Relaxed surfaces of InVO4 (Cmcm)

Miller indices refer to the conventional cell with roughly a = 5.7 Å, b = 8.5 Å, c = 6.6 Å. A slab's termination, or an adsorbate's site, needn't be the most stable one. Unless it was free, the lattice is the bulk crystal's, which may come from another functional.

A (011) slab (8 In, 32 O and 8 V atoms), relaxed in r2SCAN+rVV10:
48
Lattice="5.743 0 0 0 10.7161 0 0 0 24.7412" pbc="T T F"
O 0 4.919 7.139
O 1.389 2.205 7.331
O 4.354 2.205 7.331
O 0 10.41 7.333
V 0 1.384 7.858
In 2.872 3.059 8.471
In 0 8.892 8.614
V 0 5.222 8.685
O 0 6.936 8.938
O 1.509 4.515 9.381
O 4.234 4.515 9.381
O 0 1.457 9.544
O 2.872 7.292 9.917
O 1.411 9.655 9.997
O 4.332 9.655 9.997
O 2.872 1.727 10.129
V 2.872 8.835 10.541
In 2.872 5.357 10.829
In 0 0.181 11.167
V 2.872 1.975 11.771
O 2.872 3.603 12.066
O 2.872 8.828 12.195
O 1.466 6.161 12.303
O 4.277 6.161 12.303
O 1.406 1.236 12.438
O 4.337 1.236 12.438
O 0 9.285 12.546
O 0 3.793 12.675
V 0 5.422 12.971
In 2.872 7.215 13.574
In 0 2.04 13.912
V 0 9.278 14.2
O 0 5.669 14.612
O 1.461 8.457 14.744
O 4.282 8.457 14.744
O 0 0.105 14.824
O 2.872 5.939 15.198
O 1.363 2.881 15.36
O 4.38 2.881 15.36
O 2.872 0.461 15.804
V 2.872 2.175 16.056
In 2.872 9.221 16.127
In 0 4.337 16.27
V 2.872 6.013 16.884
O 1.483 5.192 17.41
O 4.26 5.192 17.41
O 2.872 7.702 17.409
O 2.872 2.478 17.602

A (112) slab (8 In, 32 O and 8 V atoms), relaxed in r2SCAN+rVV10 with the first 22 atoms held:
48
Lattice="5.1022 0 0 -1.362 11.5684 0 0 0 24.5288" pbc="T T F"
O 0.936 0.081 10.153
O 2.506 5.697 10.27
O 1.747 3.029 10.465
V 1.213 11.1 10.535
In 0 1.888 10.908
In 1.87 7.672 10.908
V 2.528 4.245 11.281
O 3.355 0.747 11.351
O 1.234 9.648 11.547
O 4.166 3.696 11.663
O 0.123 6.861 11.824
O 1.747 4.588 12.705
O 2.806 7.753 12.865
O 0.636 1.801 12.982
V -0.657 7.204 13.248
O 3.617 10.701 13.177
In 0 3.776 13.621
In 1.87 9.561 13.621
V 0.657 0.349 13.993
O 0.123 8.42 14.064
O -0.636 5.752 14.259
O 0.934 11.368 14.376
O -0.03 1.531 6.953
O 3.177 3.913 7.171
O 3.545 6.968 7.6
V 4.533 3.068 7.717
O -0.553 9.626 7.682
O 0.582 4.292 7.959
In -1.306 11.455 8.145
In 2.158 5.551 8.172
V -0.675 8.101 8.512
O 0.903 7.413 8.915
O 1.991 10.865 9.066
O 4.096 2.4 9.201
O 3.614 8.406 9.937
O 3.359 3.043 14.592
O 2.876 9.049 15.328
O 4.981 0.584 15.463
O 0.967 4.035 15.614
V 2.545 3.348 16.017
In -0.288 5.898 16.357
In 1.814 11.562 16.384
O 1.288 7.157 16.57
O 2.423 1.823 16.847
V 2.439 8.381 16.812
O 3.427 4.481 16.929
O 3.795 7.536 17.357
O 1.9 9.918 17.576

A (010) slab (6 In, 24 O and 6 V atoms), relaxed in r2SCAN+rVV10:
36
Lattice="5.743 0 0 0 6.6096 0 0 0 27.2125" pbc="T T F"
O 1.489 4.944 7.374
O 4.254 4.944 7.374
V 2.872 4.959 8.353
In 0 4.769 8.721
O 0 2.851 9.439
O 2.872 3.608 9.408
O 2.872 6.309 9.403
O 0 0.009 9.663
V 0 1.494 10.416
O 1.456 1.562 11.383
O 4.287 1.562 11.383
In 2.872 3.212 11.456
In 2.872 6.498 11.466
O 1.448 4.848 11.673
O 4.295 4.848 11.673
V 0 4.853 12.695
O 2.872 0.181 13.577
O 2.872 2.916 13.581
O 0 3.486 13.636
O 0 6.22 13.632
V 2.872 1.548 14.517
O 1.424 1.543 15.54
O 4.319 1.543 15.54
In 0 3.194 15.746
O 1.415 4.867 15.83
O 4.328 4.867 15.83
In 0 6.517 15.756
V 2.872 4.799 16.797
O 2.872 3.313 17.55
O 0 0.303 17.804
O 0 3.005 17.81
O 2.872 6.155 17.773
In 2.872 1.465 18.492
V 0 1.655 18.859
O 1.382 1.639 19.838
O 4.361 1.639 19.838

A (011) slab (12 In, 48 O and 12 V atoms), relaxed in r2SCAN+rVV10 with the first 32 atoms held:
72
Lattice="5.743 0 0 0 10.7161 0 0 0 29.9437" pbc="T T F"
O 2.872 3.517 12.147
O 2.872 8.882 12.141
O 1.396 1.162 12.259
O 4.347 1.162 12.259
O 1.475 6.234 12.483
O 4.268 6.234 12.483
O 0 3.88 12.595
O 0 9.23 12.6
V 0 5.464 13.086
In 0 2.038 13.671
In 2.872 7.396 13.671
V 0 9.328 14.257
O 0 0.197 14.748
O 0 5.562 14.742
O 1.475 8.559 14.86
O 4.268 8.559 14.86
O 1.396 2.915 15.084
O 4.347 2.915 15.084
O 2.872 0.56 15.196
O 2.872 5.911 15.201
V 2.872 2.145 15.687
In 0 4.077 16.273
In 2.872 9.435 16.273
V 2.872 6.009 16.858
O 2.872 2.243 17.344
O 2.872 7.594 17.349
O 1.396 5.239 17.461
O 4.347 5.239 17.461
O 1.475 10.311 17.685
O 4.268 10.311 17.685
O 0 2.591 17.803
O 0 7.956 17.797
O 0 4.876 7.233
O 0 10.456 7.232
O 1.388 2.273 7.342
O 4.355 2.273 7.342
V 0 1.421 7.826
In 2.872 3.176 8.451
In 0 8.903 8.464
V 0 5.244 8.767
O 0 6.971 8.907
O 0 1.387 9.504
O 1.51 4.559 9.481
O 4.233 4.559 9.481
O 1.413 9.578 9.899
O 4.33 9.578 9.899
O 2.872 1.775 10.028
O 2.872 7.206 9.984
V 2.872 8.784 10.493
In 2.872 5.332 11.006
In 0 0.028 11.086
V 2.872 1.925 11.67
V 0 9.549 18.274
In 2.872 0.729 18.857
In 0 6.141 18.937
V 0 2.689 19.451
O 0 9.698 19.916
O 1.459 1.895 20.045
O 4.284 1.895 20.045
O 0 4.267 19.96
O 2.872 10.086 20.44
O 1.362 6.914 20.463
O 4.381 6.914 20.463
O 2.872 4.502 21.037
V 2.872 6.229 21.177
In 2.872 2.57 21.479
In 0 8.297 21.492
V 2.872 10.052 22.118
O 1.484 9.2 22.602
O 4.259 9.2 22.602
O 2.872 1.017 22.712
O 2.872 6.597 22.71
